Relaxed structures: P4/nmm SrHBr(001) on Fm-3m PbS(100)

5 cells of SrHBr(001) on 5 of PbS(100), with [1-20] along [01-3]; the film is strained by −0.2% and −0.2% in the plane and +0.5% along its normal. The learned potential PET-MAD placed the film on the substrate, for up to three pairs of terminations. DFT then relaxed up to 6 Å on each side of the interface, with the rest of the substrate held and the rest of the film rigid, and the same atoms of each slab alone.

The interface (30 Br, 30 H, 40 Pb, 40 S and 30 Sr atoms), relaxed in r2SCAN+rVV10:
170
Lattice="4.2033 8.4066 0 -8.4066 4.2033 0 0 0 57.6" pbc="T T F"
Pb -2.097 2.104 6.834
Pb -6.3 6.307 6.834
Pb -2.097 6.307 6.834
Pb 2.106 6.307 6.834
Pb -2.097 10.511 6.834
S -8.4 4.211 6.881
S -4.197 4.211 6.881
S 0.006 4.211 6.881
S -4.197 8.414 6.881
S 0.006 8.414 6.881
S -2.096 2.099 9.611
S -6.3 6.302 9.611
S -2.096 6.302 9.611
S 2.107 6.302 9.611
S -2.096 10.505 9.611
Pb -4.201 4.201 9.655
Pb 0.003 4.201 9.655
Pb -4.201 8.404 9.655
Pb 0.003 8.404 9.655
Pb -4.201 12.607 9.655
S 0 0 12.764
Pb -2.102 2.102 12.764
S -4.203 4.203 12.764
S 0 4.203 12.764
Pb -6.305 6.305 12.764
Pb -2.102 6.305 12.764
Pb 2.102 6.305 12.764
S -4.203 8.407 12.764
S 0 8.407 12.764
Pb -2.102 10.508 12.764
Pb 0 0 15.737
S -2.102 2.102 15.737
Pb -4.203 4.203 15.737
Pb 0 4.203 15.737
S -6.305 6.305 15.737
S -2.102 6.305 15.737
S 2.102 6.305 15.737
Pb -4.203 8.407 15.737
Pb 0 8.407 15.737
S -2.102 10.508 15.737
S 0 0 18.709
Pb -2.102 2.102 18.709
S -4.203 4.203 18.709
S 0 4.203 18.709
Pb -6.305 6.305 18.709
Pb -2.102 6.305 18.709
Pb 2.102 6.305 18.709
S -4.203 8.407 18.709
S 0 8.407 18.709
Pb -2.102 10.508 18.709
Pb 0 0 21.681
S -2.102 2.102 21.681
Pb -4.203 4.203 21.681
Pb 0 4.203 21.681
S -6.305 6.305 21.681
S -2.102 6.305 21.681
S 2.102 6.305 21.681
Pb -4.203 8.407 21.681
Pb 0 8.407 21.681
S -2.102 10.508 21.681
Pb -2.102 10.499 24.743
Pb -2.105 2.092 24.782
S -4.199 4.204 24.797
Pb -6.305 6.294 24.78
Pb -2.102 6.299 24.784
Pb 2.106 6.296 24.781
S -4.208 8.392 24.793
S 0.006 8.394 24.802
S 4.197 8.405 24.786
S -0.001 4.197 24.879
S -2.103 10.509 27.498
S -2.113 2.103 27.59
Pb -8.392 4.199 27.58
Pb -4.189 4.169 27.589
Pb 0.001 4.184 27.644
S -6.309 6.293 27.583
S -2.1 6.315 27.593
S 2.114 6.299 27.585
Pb -4.217 8.399 27.587
Pb -0.011 8.372 27.594
Br -0.35 1.162 30.992
Br -2.899 4.51 30.993
Br 0.445 7.058 30.997
Br -5.409 7.918 30.996
Br -2.05 10.412 31.07
Sr 0.049 4.111 32.25
Sr -5.834 4.955 32.237
Sr -2.473 7.468 32.233
Sr 0.894 9.995 32.235
Sr -4.999 10.836 32.236
H -1.628 2.845 33.589
H -4.565 3.276 33.596
H 1.726 5.375 33.59
H -1.216 5.787 33.59
H -4.154 6.212 33.587
H -7.093 6.636 33.589
H 2.151 8.314 33.587
H -0.785 8.724 33.597
H -3.743 9.148 33.596
H -3.32 12.106 33.595
Sr -0.37 1.166 34.948
Sr -2.895 4.529 34.948
Sr 0.468 7.054 34.947
Sr -5.413 7.895 34.947
Sr -2.052 10.415 34.922
Br 0.049 4.11 36.108
Br -5.836 4.951 36.108
Br -2.473 7.473 36.108
Br 0.89 9.995 36.108
Br -4.995 10.835 36.108
Br -0.371 1.168 38.314
Br -2.893 4.53 38.314
Br 0.469 7.053 38.314
Br -5.415 7.893 38.314
Br -2.053 10.415 38.314
Sr 0.049 4.11 39.481
Sr -5.836 4.951 39.481
Sr -2.473 7.473 39.481
Sr 0.89 9.995 39.481
Sr -4.995 10.835 39.481
H -1.632 2.849 40.849
H -4.575 3.269 40.849
H 1.73 5.371 40.849
H -1.212 5.792 40.849
H -4.154 6.212 40.849
H -7.097 6.632 40.849
H 2.151 8.313 40.849
H -0.792 8.734 40.849
H -3.734 9.154 40.849
H -3.314 12.097 40.849
Sr -0.371 1.168 42.217
Sr -2.893 4.53 42.217
Sr 0.469 7.053 42.217
Sr -5.415 7.893 42.217
Sr -2.053 10.415 42.217
Br 0.049 4.11 43.385
Br -5.836 4.951 43.385
Br -2.473 7.473 43.385
Br 0.89 9.995 43.385
Br -4.995 10.835 43.385
Br -0.371 1.168 45.591
Br -2.893 4.53 45.591
Br 0.469 7.053 45.591
Br -5.415 7.893 45.591
Br -2.053 10.415 45.591
Sr 0.042 4.112 46.771
Sr -5.843 4.952 46.771
Sr -2.48 7.474 46.771
Sr 0.883 9.996 46.771
Sr -5.002 10.837 46.771
H -1.639 2.85 48.127
H -4.578 3.272 48.126
H 1.724 5.372 48.127
H -1.215 5.794 48.126
H -4.161 6.212 48.127
H -7.1 6.634 48.126
H 2.148 8.316 48.126
H -0.798 8.734 48.127
H -3.737 9.156 48.126
H -3.32 12.097 48.127
Sr -0.373 1.17 49.468
Sr -2.895 4.533 49.468
Sr 0.468 7.055 49.468
Sr -5.417 7.896 49.468
Sr -2.054 10.418 49.468
Br 0.048 4.114 50.751
Br -5.837 4.954 50.751
Br -2.474 7.476 50.751
Br 0.888 9.998 50.751
Br -4.996 10.839 50.751

The strained slab of P4/nmm SrHBr(001) alone (30 Br, 30 H and 30 Sr atoms), relaxed in r2SCAN+rVV10:
90
Lattice="4.2033 8.4066 0 -8.4066 4.2033 0 0 0 33.6" pbc="T T F"
Br -0.37 1.166 6.924
Br -2.892 4.529 6.925
Br 0.47 7.05 6.924
Br -5.414 7.891 6.925
Br -2.051 10.414 6.925
Sr 0.051 4.109 8.183
Sr -5.835 4.95 8.181
Sr -2.471 7.471 8.182
Sr 0.891 9.994 8.182
Sr -4.994 10.835 8.182
H -1.631 2.847 9.532
H -4.573 3.268 9.531
H 1.732 5.369 9.531
H -1.211 5.79 9.532
H -4.153 6.209 9.531
H -7.095 6.63 9.531
H 2.152 8.311 9.531
H -0.79 8.731 9.531
H -3.733 9.152 9.531
H -3.312 12.094 9.531
Sr -0.37 1.165 10.887
Sr -2.892 4.528 10.887
Sr 0.471 7.05 10.887
Sr -5.413 7.89 10.886
Sr -2.051 10.412 10.884
Br 0.051 4.106 12.053
Br -5.834 4.947 12.053
Br -2.471 7.469 12.053
Br 0.892 9.991 12.053
Br -4.993 10.831 12.053
Br -0.369 1.164 14.26
Br -2.891 4.526 14.26
Br 0.471 7.048 14.26
Br -5.413 7.889 14.26
Br -2.051 10.411 14.26
Sr 0.051 4.106 15.427
Sr -5.834 4.947 15.427
Sr -2.471 7.469 15.427
Sr 0.892 9.991 15.427
Sr -4.993 10.831 15.427
H -1.631 2.845 16.795
H -4.573 3.265 16.795
H 1.732 5.367 16.795
H -1.21 5.787 16.795
H -4.152 6.208 16.795
H -7.095 6.628 16.795
H 2.152 8.309 16.795
H -0.79 8.73 16.795
H -3.732 9.15 16.795
H -3.312 12.092 16.795
Sr -0.369 1.164 18.163
Sr -2.891 4.526 18.163
Sr 0.471 7.048 18.163
Sr -5.413 7.889 18.163
Sr -2.051 10.411 18.163
Br 0.051 4.106 19.33
Br -5.834 4.947 19.33
Br -2.471 7.469 19.33
Br 0.892 9.991 19.33
Br -4.993 10.831 19.33
Br -0.369 1.164 21.537
Br -2.891 4.526 21.537
Br 0.471 7.048 21.537
Br -5.413 7.889 21.537
Br -2.051 10.411 21.537
Sr 0.044 4.107 22.717
Sr -5.841 4.948 22.717
Sr -2.478 7.47 22.717
Sr 0.884 9.992 22.717
Sr -5 10.833 22.717
H -1.637 2.845 24.073
H -4.576 3.267 24.072
H 1.725 5.367 24.073
H -1.213 5.789 24.072
H -4.159 6.208 24.073
H -7.098 6.63 24.072
H 2.15 8.311 24.072
H -0.796 8.73 24.073
H -3.735 9.152 24.072
H -3.318 12.093 24.073
Sr -0.371 1.166 25.414
Sr -2.893 4.529 25.414
Sr 0.47 7.051 25.414
Sr -5.415 7.891 25.414
Sr -2.052 10.414 25.414
Br 0.05 4.109 26.697
Br -5.835 4.95 26.697
Br -2.473 7.472 26.697
Br 0.89 9.994 26.697
Br -4.994 10.835 26.697
